Relaxed surfaces of NaTlF4 (P63mc)

Miller indices refer to the conventional cell with roughly a = 3.9 Å, c = 12.1 Å. A slab's termination, or an adsorbate's site, needn't be the most stable one. Unless it was free, the lattice is the bulk crystal's, which may come from another functional.

A (10-10) slab (32 F, 8 Na and 8 Tl atoms), relaxed in r2SCAN+rVV10:
48
Lattice="3.9045 0 0 0 12.11 0 0 0 29.4729" pbc="T T F"
F 1.952 9.332 7.383
F 0 7.015 8.463
Tl 0 9.082 8.491
F 0 11.145 8.7
F 1.952 2.406 9.608
Na 1.952 6.143 9.637
F 1.952 8.426 9.754
Na 1.952 12.054 9.786
F 0 4.877 10.126
Tl 0 2.899 10.711
F 0 0.815 10.799
F 0 9.574 10.884
F 1.952 3.698 11.877
Tl 1.952 8.986 11.947
F 1.952 6.855 11.964
F 1.952 11.104 11.995
F 0 2.393 12.938
Na 0 12.078 13.007
F 0 8.386 13.126
Na 0 6.099 13.238
F 1.952 0.909 14.062
Tl 1.952 3.01 14.101
F 1.952 5.116 14.231
F 1.952 9.565 14.249
F 0 3.51 15.224
F 0 11.171 15.241
F 0 6.964 15.411
Tl 0 9.065 15.372
Na 1.952 0.044 16.235
F 1.952 2.331 16.347
Na 1.952 6.023 16.466
F 1.952 8.448 16.535
F 0 0.8 17.508
Tl 0 2.931 17.526
F 0 5.049 17.478
F 0 9.753 17.596
F 1.952 3.519 18.589
F 1.952 6.87 18.673
Tl 1.952 8.954 18.762
F 1.952 10.932 19.347
F 0 2.371 19.719
Na 0 5.999 19.687
Na 0 0.088 19.836
F 0 8.461 19.865
F 1.952 5.09 20.773
F 1.952 0.96 21.01
Tl 1.952 3.027 20.981
F 0 3.277 22.09

A (21-30) slab (72 F, 18 Na and 18 Tl atoms), relaxed in r2SCAN+rVV10 with the first 44 atoms held:
108
Lattice="10.3304 0 0 0 12.11 0 0 0 26.7486" pbc="T T F"
F 1.476 0.861 11.244
Tl 1.476 2.962 11.244
F 1.476 5.063 11.244
F 1.476 9.593 11.244
F 3.689 3.538 11.67
F 3.689 6.916 11.67
Tl 3.689 9.017 11.67
F 3.689 11.118 11.67
F 5.903 2.347 12.096
Na 5.903 6.04 12.096
F 5.903 8.402 12.096
Na 5.903 12.095 12.096
F 8.117 0.861 12.522
Tl 8.117 2.962 12.522
F 8.117 5.063 12.522
F 8.117 9.593 12.522
F 0 3.538 12.948
F 0 6.916 12.948
Tl 0 9.017 12.948
F 0 11.118 12.948
F 2.214 2.347 13.374
Na 2.214 6.04 13.374
F 2.214 8.402 13.374
Na 2.214 12.095 13.374
F 4.427 0.861 13.8
Tl 4.427 2.962 13.8
F 4.427 5.063 13.8
F 4.427 9.593 13.8
F 6.641 3.538 14.226
F 6.641 6.916 14.226
Tl 6.641 9.017 14.226
F 6.641 11.118 14.226
F 8.855 2.347 14.652
Na 8.855 6.04 14.652
F 8.855 8.402 14.652
Na 8.855 12.095 14.652
F 0.738 0.861 15.078
Tl 0.738 2.962 15.078
F 0.738 5.063 15.078
F 0.738 9.593 15.078
F 2.952 3.538 15.504
F 2.952 6.916 15.504
Tl 2.952 9.017 15.504
F 2.952 11.118 15.504
F 2.28 9.341 7.37
F 4.879 10.938 7.545
F 4.291 6.91 7.708
Tl 4.386 8.973 7.944
F 8.209 4.793 7.967
F 6.525 8.388 8.198
F 6.456 2.383 8.294
Na 6.424 6.093 8.378
Na 6.634 12.104 8.484
F 8.776 0.935 8.57
F 8.978 9.46 8.609
Tl 8.686 2.979 8.802
F 0.732 7.007 9.064
Tl 0.761 9.083 9.052
F 0.363 3.723 9.238
F 0.936 11.154 9.178
F 2.951 2.415 9.494
F 4.89 4.918 9.586
Na 2.828 6.047 9.585
F 2.988 8.355 9.617
Na 2.918 0.05 9.72
F 5.114 0.743 10.025
Tl 5.092 2.864 9.979
F 5.184 9.675 9.996
Tl 7.441 8.985 10.249
F 7.35 6.868 10.345
F 7.489 11.093 10.346
F 7.277 3.694 10.431
F 9.494 2.25 10.85
F 9.586 8.383 10.847
Na 9.637 12.05 10.797
Na 9.677 6.082 10.864
Na 5.081 0.027 15.885
F 5.172 2.328 15.901
F 5.264 8.305 15.899
Na 5.121 5.995 15.952
F 7.481 9.749 16.317
F 7.407 0.813 16.404
F 7.269 5.038 16.403
Tl 7.317 2.93 16.499
F 9.644 6.798 16.724
F 9.574 3.62 16.753
Tl 9.666 8.919 16.769
Na 1.509 6.105 17.028
F 1.439 2.3 17.132
F 9.868 10.973 17.162
Na 1.599 12.102 17.163
F 1.477 8.47 17.255
F 4.064 9.778 17.51
F 3.492 5.099 17.571
F 3.695 0.952 17.685
Tl 3.666 3.028 17.696
Tl 6.072 9.034 17.947
F 5.78 3.405 18.139
F 5.982 6.99 18.179
Na 8.124 6.049 18.265
Na 8.333 0.038 18.371
F 8.302 8.438 18.454
F 8.233 2.333 18.551
Tl 0.041 2.918 18.804
F 6.548 10.848 18.782
F 0.137 0.855 19.04
F 9.879 4.883 19.203
F 2.147 3.286 19.379

A (11-20) slab (48 F, 12 Na and 12 Tl atoms), relaxed in r2SCAN+rVV10 with the first 24 atoms held:
72
Lattice="6.7629 0 0 0 12.11 0 0 0 24.5813" pbc="T T F"
F 2.254 0.861 11.315
F 0 2.347 11.315
Tl 2.254 2.962 11.315
F 4.509 3.538 11.315
F 2.254 5.063 11.315
Na 0 6.04 11.315
F 4.509 6.916 11.315
F 0 8.402 11.315
Tl 4.509 9.017 11.315
F 2.254 9.593 11.315
F 4.509 11.118 11.315
Na 0 12.095 11.315
F 5.636 0.861 13.267
F 3.381 2.347 13.267
Tl 5.636 2.962 13.267
F 1.127 3.538 13.267
F 5.636 5.063 13.267
Na 3.381 6.04 13.267
F 1.127 6.916 13.267
F 3.381 8.402 13.267
Tl 1.127 9.017 13.267
F 5.636 9.593 13.267
F 1.127 11.118 13.267
Na 3.381 12.095 13.267
F 1.535 4.814 6.833
F 5.227 10.869 6.833
F 2.285 0.911 7.324
F 4.478 6.966 7.324
F 6.714 2.359 7.423
F 0.048 8.414 7.423
Tl 2.139 2.968 7.512
F 4.192 3.736 7.544
Tl 4.623 9.023 7.512
F 2.571 9.791 7.544
Na 0.122 0.044 7.637
Na 6.641 6.099 7.637
Tl 5.565 2.981 9.272
Tl 1.198 9.036 9.272
F 5.578 0.864 9.367
F 3.312 2.275 9.401
F 1.102 3.655 9.394
F 5.601 5.094 9.407
F 1.185 6.919 9.367
F 3.451 8.33 9.401
F 5.661 9.71 9.394
F 1.162 11.149 9.407
Na 3.425 6.038 9.465
Na 3.338 12.093 9.465
Na 0.043 6.038 15.116
Na 6.72 12.093 15.116
F 2.197 0.864 15.215
F 6.694 2.275 15.181
F 4.484 3.655 15.188
F 2.22 5.094 15.174
F 4.566 6.919 15.215
F 0.069 8.33 15.181
F 2.279 9.71 15.188
F 4.543 11.149 15.174
Tl 2.183 2.981 15.309
Tl 4.58 9.036 15.309
Na 3.503 0.044 16.944
Na 3.26 6.099 16.944
F 0.81 3.736 17.037
F 5.953 9.791 17.037
Tl 5.521 2.968 17.07
Tl 1.242 9.023 17.07
F 3.333 2.359 17.158
F 3.43 8.414 17.158
F 5.667 0.911 17.257
F 1.096 6.966 17.257
F 4.917 4.814 17.748
F 1.846 10.869 17.748

A (10-10) slab (48 F, 12 Na and 12 Tl atoms), relaxed in r2SCAN+rVV10 with the first 24 atoms held:
72
Lattice="3.9045 0 0 0 12.11 0 0 0 36.2357" pbc="T T F"
F 0 3.538 15.3
F 0 6.916 15.3
Tl 0 9.017 15.3
F 0 11.118 15.3
F 1.952 2.347 16.427
Na 1.952 6.04 16.427
F 1.952 8.402 16.427
Na 1.952 12.095 16.427
F 0 0.861 17.554
Tl 0 2.962 17.554
F 0 5.063 17.554
F 0 9.593 17.554
F 1.952 3.538 18.681
F 1.952 6.916 18.681
Tl 1.952 9.017 18.681
F 1.952 11.118 18.681
F 0 2.347 19.809
Na 0 6.04 19.809
F 0 8.402 19.809
Na 0 12.095 19.809
F 1.952 0.861 20.936
Tl 1.952 2.962 20.936
F 1.952 5.063 20.936
F 1.952 9.593 20.936
F 1.952 9.324 7.352
F 0 7.015 8.461
Tl 0 9.087 8.464
F 0 11.153 8.672
F 1.952 2.417 9.629
Na 1.952 6.147 9.633
F 1.952 8.436 9.724
Na 1.952 12.062 9.79
F 0 4.889 10.212
F 0 0.815 10.828
Tl 0 2.894 10.752
F 0 9.594 10.846
F 1.952 3.65 11.914
F 1.952 6.856 11.923
Tl 1.952 8.998 11.907
F 1.952 11.123 11.978
F 0 2.373 13.005
Na 0 6.07 13.144
F 0 8.371 13.063
Na 0 12.062 13.066
F 1.952 0.888 14.165
Tl 1.952 2.982 14.158
F 1.952 5.081 14.215
F 1.952 9.572 14.175
F 0 11.136 22.021
F 0 3.517 22.061
F 0 6.943 22.07
Tl 0 9.037 22.078
Na 1.952 0.015 23.092
F 1.952 2.316 23.173
Na 1.952 6.007 23.169
F 1.952 8.428 23.231
F 0 0.801 24.313
Tl 0 2.943 24.329
F 0 5.068 24.257
F 0 9.705 24.322
F 1.952 3.539 25.39
F 1.952 6.87 25.408
Tl 1.952 8.949 25.484
F 1.952 10.944 26.024
Na 0 6.007 26.446
F 0 2.381 26.511
Na 0 0.092 26.603
F 0 8.472 26.607
F 1.952 5.098 27.564
F 1.952 0.96 27.775
Tl 1.952 3.032 27.772
F 0 3.269 28.884
